Relaxed structures from a DFT study of one Hf atom on free-standing pristine monolayer 1T-TiS2

They can include metastable forms and reference structures, such as a clean host or a free molecule. Learned potentials proposed many of the starting structures, and made any amorphous part.

A slab (HfS32Ti16, net moment 2 μB), relaxed in r2SCAN+rVV10:
49
Lattice="13.645 0 0 -6.8225 11.8169 0 0 0 17" pbc="T T F"
S 4.309 2.485 6.526
S 7.636 2.484 6.529
S 5.972 5.365 6.525
S 0.882 2.469 6.593
S 11.056 2.469 6.59
S -0.854 5.421 6.588
S 2.553 5.419 6.574
S 9.385 5.421 6.576
S 4.273 8.343 6.594
S 7.663 8.34 6.595
S -2.556 8.369 6.591
S 0.848 8.369 6.587
S -0.855 11.319 6.575
S 2.537 11.348 6.59
S -4.242 11.351 6.593
S 5.969 11.326 6.735
Ti -0.857 1.653 7.868
Ti -5.817 10.254 7.856
Ti 4.108 10.257 7.869
Ti 5.975 1.486 8.021
Ti 2.748 1.596 7.965
Ti 9.197 1.583 7.967
Ti 4.27 4.424 8.017
Ti 7.671 4.422 8.021
Ti -2.58 4.477 8.001
Ti 0.867 4.484 7.998
Ti 5.962 7.159 7.962
Ti -4.233 7.342 8.007
Ti 2.522 7.346 7.998
Ti -0.856 7.388 7.968
Ti -2.505 10.336 8.006
Ti 0.802 10.335 8.001
S 4.273 0.496 9.426
S 7.661 0.494 9.429
S -0.857 3.448 9.412
S 5.968 3.448 9.429
S 2.557 3.46 9.426
S 9.372 3.459 9.429
S -2.556 6.408 9.429
S 0.841 6.408 9.427
S 4.253 6.395 9.425
S 7.675 6.392 9.424
S -0.858 9.349 9.428
S -4.273 9.361 9.411
S 2.554 9.358 9.411
S 0.942 0.549 9.509
S 10.991 0.547 9.509
S 5.965 9.251 9.51
Hf 5.969 11.326 10.475

A slab (HfS32Ti16, net moment 1.4 μB), relaxed in r2SCAN+rVV10:
49
Lattice="13.645 0 0 -6.8225 11.8169 0 0 0 17" pbc="T T F"
S 7.659 2.5 6.528
S 11.012 2.504 6.523
S 9.34 5.409 6.527
S 0.794 2.484 6.589
S 4.248 2.479 6.584
S -0.887 5.44 6.564
S 2.522 5.437 6.569
S 5.934 5.437 6.557
S -2.599 8.372 6.584
S 0.817 8.39 6.573
S 4.226 8.391 6.567
S 7.652 8.375 6.582
S 2.519 11.343 6.562
S -0.874 11.359 6.585
S 5.92 11.366 6.585
S -4.294 11.343 6.668
Ti 2.52 1.621 7.884
Ti -2.485 10.296 7.892
Ti 7.527 10.301 7.881
Ti 9.342 1.503 8.003
Ti 6.091 1.572 7.965
Ti 12.583 1.599 7.966
Ti 7.646 4.447 8.001
Ti 0.795 4.481 7.985
Ti 4.238 4.487 7.972
Ti 11.045 4.451 8.003
Ti 9.36 7.23 7.963
Ti -0.863 7.372 7.992
Ti 2.523 7.409 7.951
Ti 5.909 7.381 7.969
Ti 0.858 10.356 7.991
Ti 4.191 10.366 7.981
S 7.653 0.51 9.417
S 11.028 0.513 9.412
S -0.9 3.487 9.414
S 2.524 3.471 9.392
S 5.946 3.481 9.398
S 9.338 3.47 9.41
S -2.586 6.412 9.416
S 0.824 6.424 9.405
S 4.224 6.425 9.396
S 7.635 6.404 9.397
S -0.887 9.375 9.4
S 2.525 9.368 9.404
S 5.931 9.373 9.389
S 0.705 0.577 9.492
S 4.336 0.571 9.49
S -4.296 9.256 9.486
Hf -4.307 11.349 10.477

A slab (HfS32Ti16, net moment 2 μB), relaxed in r2SCAN+rVV10:
49
Lattice="13.645 0 0 -6.8225 11.8169 0 0 0 17" pbc="T T F"
S 4.274 2.467 6.763
S 7.654 2.474 6.764
S -0.855 5.427 6.814
S 2.563 5.415 6.773
S 5.972 5.405 6.764
S 9.38 5.417 6.776
S -2.554 8.367 6.812
S 0.841 8.367 6.814
S -0.856 11.325 6.776
S 0.874 2.456 6.881
S 11.066 2.454 6.883
S 4.282 8.358 6.885
S 7.662 8.357 6.883
S -4.262 11.343 6.885
S 2.551 11.345 6.88
S 5.966 11.326 7.679
Ti 5.971 1.479 8.212
Ti 9.21 1.575 8.245
Ti 4.267 4.43 8.215
Ti 7.675 4.428 8.212
Ti -2.598 4.527 8.235
Ti 0.887 4.534 8.232
Ti -4.203 7.308 8.241
Ti 2.489 7.308 8.232
Ti -0.861 7.39 8.193
Ti -2.464 10.325 8.24
Ti 0.746 10.326 8.235
Ti 2.731 1.572 8.252
Ti -0.848 1.876 8.251
Ti 5.975 7.189 8.252
Ti -5.633 10.142 8.26
Ti 3.916 10.143 8.253
S 5.968 3.447 9.608
S 4.328 0.506 9.658
S 7.604 0.505 9.654
S 2.6 3.501 9.65
S 9.335 3.5 9.655
S -0.853 3.587 9.745
S 4.239 6.339 9.651
S 7.697 6.337 9.659
S -2.535 6.414 9.682
S 0.825 6.417 9.68
S -0.855 9.328 9.682
S 2.435 9.287 9.745
S -4.148 9.287 9.752
S 10.803 0.649 9.926
S 1.122 0.655 9.925
S 5.973 9.04 9.927
Hf 5.964 11.328 10.237

A slab (HfS32Ti16), relaxed in r2SCAN+rVV10:
49
Lattice="13.645 0 0 -6.8225 11.8169 0 0 0 17" pbc="T T F"
S 7.491 7.893 6.733
S -3.943 11.723 6.733
S -0.945 5.45 6.927
S 2.541 5.426 6.906
S 0.777 8.433 6.927
S 0.85 2.471 7.046
S 9.327 5.282 6.981
S 4.254 8.368 7.046
S -2.825 8.524 6.954
S -0.763 11.438 6.982
S 7.779 2.402 7.147
S 11.124 2.402 7.139
S 4.359 2.515 7.068
S 5.971 5.306 7.068
S 2.629 11.322 7.14
Ti -5.121 9.85 7.247
S 6.358 11.1 7.43
Ti -1.011 7.477 8.241
Ti 0.811 4.578 8.325
Ti 9.231 7.186 8.348
Ti 2.41 7.348 8.325
Ti -2.461 10.569 8.349
Ti 4.222 4.455 8.389
Ti 11.042 4.476 8.436
Ti 0.792 10.356 8.437
Ti 2.644 1.662 8.471
Ti 5.851 7.217 8.47
Ti 9.497 1.41 8.63
Ti 6.068 1.538 8.551
Ti -0.758 1.761 8.562
Ti 7.671 4.316 8.552
Ti 4.065 10.116 8.562
S -4.549 9.519 9.516
S 0.7 6.489 9.734
Hf 6.949 10.759 9.702
S 2.537 3.614 9.809
S 4.108 6.335 9.809
S -2.619 6.473 9.753
S -0.946 9.371 9.753
S 11.304 0.367 9.927
S 4.243 0.534 9.863
S 7.697 0.456 9.944
S 9.423 3.446 9.944
S 5.95 3.458 9.945
S -0.851 3.633 9.894
S 7.629 6.398 9.863
S 2.397 9.26 9.895
S 0.988 1.077 10.267
S 5.531 8.945 10.267

A slab (HfS32Ti16, net moment 1.2 μB), relaxed in r2SCAN+rVV10:
49
Lattice="13.645 0 0 -6.8225 11.8169 0 0 0 17" pbc="T T F"
S 0.875 2.47 6.536
S 4.295 2.497 6.484
S 7.635 2.5 6.477
S 11.059 2.478 6.532
S 2.595 5.434 6.493
S 5.963 5.419 6.514
S 9.328 5.432 6.477
S 4.267 8.328 6.492
S 7.66 8.326 6.485
S -2.559 8.369 6.51
S 0.856 8.368 6.512
S -0.852 11.326 6.51
S 5.973 11.304 6.538
S -0.857 5.397 6.561
S -4.272 11.329 6.558
S 2.573 11.338 6.56
Ti 12.778 1.488 7.759
Ti 4.264 10.188 7.849
Ti 2.72 1.536 7.879
Ti 5.966 1.466 7.944
Ti 9.215 1.557 7.866
Ti 0.983 4.506 7.852
Ti 10.934 4.534 7.866
Ti -4.255 7.396 7.944
Ti -0.867 7.395 7.909
Ti 7.704 10.17 7.879
Ti -2.551 10.337 7.919
Ti 0.838 10.347 7.909
Ti 4.318 4.453 7.98
Ti 7.623 4.462 7.962
Ti 5.978 7.326 7.98
Ti 2.529 7.401 7.951
S 7.665 0.493 9.346
S 2.571 3.457 9.332
S 9.353 3.462 9.336
S -2.565 6.41 9.346
S 0.86 6.401 9.336
S 2.563 9.349 9.335
S 5.966 9.339 9.331
S -0.853 9.356 9.337
S 0.932 0.448 9.438
S 4.269 0.492 9.356
S 11.004 0.451 9.43
S 5.965 3.447 9.379
S -0.859 3.541 9.43
S 4.258 6.404 9.369
S 7.673 6.404 9.379
S -4.262 9.351 9.355
Hf -0.853 1.477 10.523

A slab (HfS32Ti16, net moment 1.2 μB), relaxed in r2SCAN+rVV10:
49
Lattice="13.645 0 0 -6.8225 11.8169 0 0 0 17" pbc="T T F"
S 4.302 2.5 6.492
S 7.67 2.485 6.514
S 11.034 2.498 6.477
S -0.853 5.435 6.511
S 2.562 5.434 6.513
S 5.974 5.395 6.493
S 9.366 5.391 6.485
S 0.853 8.391 6.511
S 7.68 8.368 6.538
S -4.244 11.351 6.538
S -0.821 11.379 6.486
S 2.519 11.382 6.478
S 5.942 11.361 6.531
S 0.849 2.463 6.561
S -2.566 8.395 6.559
S 4.279 8.403 6.561
Ti 2.69 1.573 7.85
Ti -5.987 10.368 7.759
Ti 12.641 1.601 7.866
Ti -2.55 4.46 7.945
Ti 0.839 4.461 7.911
Ti 9.412 7.235 7.88
Ti 5.971 7.255 7.851
Ti -0.845 7.401 7.921
Ti 2.545 7.412 7.909
Ti 0.85 10.346 7.945
Ti -2.397 10.42 7.879
Ti 4.1 10.44 7.866
Ti 6.026 1.519 7.981
Ti 9.329 1.527 7.962
Ti 7.684 4.393 7.98
Ti 4.236 4.468 7.952
S 4.277 0.523 9.332
S 11.059 0.528 9.336
S -0.858 3.475 9.347
S 2.567 3.465 9.336
S 0.853 6.421 9.339
S 4.268 6.414 9.336
S 7.672 6.404 9.333
S 2.549 9.376 9.346
S 7.672 0.512 9.379
S 0.847 0.605 9.431
S 5.965 3.47 9.37
S 9.379 3.47 9.38
S -2.555 6.416 9.357
S -4.185 9.329 9.439
S 5.886 9.333 9.429
S -0.847 9.375 9.356
Hf -5.97 10.359 10.523

A slab (HfS32Ti16, net moment 2 μB), relaxed in r2SCAN+rVV10:
49
Lattice="13.645 0 0 -6.8225 11.8169 0 0 0 17" pbc="T T F"
Ti -4.252 9.359 6.913
S -2.361 8.258 6.967
S 9.321 5.318 7.121
S 7.447 8.285 7.053
S -0.793 11.441 7.123
S 5.775 11.447 7.136
S -4.293 11.582 7.056
S 0.782 2.538 7.213
S 4.229 2.545 7.209
S 7.643 2.49 7.184
S 11.005 2.492 7.193
S -0.871 5.401 7.184
S 5.889 5.421 7.208
S 2.507 5.455 7.212
S 0.863 8.409 7.183
S 4.171 8.409 7.212
S 2.499 11.394 7.193
Ti 5.982 1.602 8.637
Ti 12.659 1.631 8.637
Ti 2.507 1.7 8.635
Ti 7.584 4.376 8.637
Ti 11.055 4.413 8.621
Ti 0.804 4.479 8.619
Ti 4.203 4.477 8.614
Ti 9.298 7.04 8.619
Ti -0.745 7.332 8.583
Ti 5.759 7.334 8.634
Ti 2.499 7.418 8.617
Ti 0.859 10.391 8.62
Ti 4.071 10.392 8.636
Ti -2.296 10.607 8.623
Ti 9.321 1.521 8.675
Hf 7.339 10.543 8.705
S -4.209 9.333 9.384
S 4.22 0.576 10.021
S -2.579 6.434 9.973
S 7.593 6.416 10.015
S -0.887 9.371 9.97
S 7.626 0.536 10.051
S 11.016 0.543 10.054
S 0.808 0.663 10.087
S -0.907 3.514 10.074
S 2.513 3.529 10.081
S 5.903 3.496 10.078
S 9.327 3.483 10.051
S 0.823 6.429 10.069
S 4.179 6.415 10.08
S 5.808 9.324 10.086
S 2.48 9.384 10.073

A slab (HfS32Ti16, net moment 2 μB), relaxed in r2SCAN+rVV10:
49
Lattice="13.645 0 0 -6.8225 11.8169 0 0 0 17" pbc="T T F"
S 4.338 2.441 6.928
S 1.01 2.501 6.915
S 2.638 5.41 6.921
S 5.995 5.397 6.931
S 0.913 8.33 6.925
S 4.304 8.297 6.921
S 7.726 8.31 6.927
S 6.01 11.161 6.914
S -4.197 11.281 6.948
S 7.703 2.453 7.03
S -0.776 5.408 6.987
S 9.397 5.39 7.028
S -2.509 8.341 6.952
S -0.807 11.289 6.952
S 2.598 11.252 6.985
S 11.028 2.49 7.617
Hf -0.52 1.28 8.295
Ti -2.504 10.303 8.328
Ti 9.112 1.223 8.383
Ti 2.746 1.432 8.365
Ti 5.958 1.433 8.382
Ti 4.321 4.405 8.383
Ti 1.059 4.491 8.365
Ti 7.565 4.491 8.416
Ti -2.482 4.784 8.384
Ti 2.616 7.348 8.388
Ti 6.015 7.344 8.382
Ti -4.236 7.411 8.381
Ti -0.767 7.448 8.366
Ti 4.31 10.126 8.366
Ti -5.842 10.192 8.365
Ti 0.836 10.225 8.365
S 4.318 0.43 9.809
S 2.646 3.417 9.788
S 5.953 3.416 9.818
S 0.929 6.403 9.793
S 4.31 6.37 9.789
S 7.688 6.423 9.817
S -4.188 9.332 9.809
S -0.825 9.333 9.817
S 2.59 9.279 9.794
S 6.035 9.287 9.788
S 11.113 0.243 9.947
S 1.042 0.378 9.865
S 7.609 0.384 9.881
S -0.628 3.54 9.949
S -2.504 6.506 9.882
S 9.178 3.563 10.029
Ti 11.071 2.465 10.086
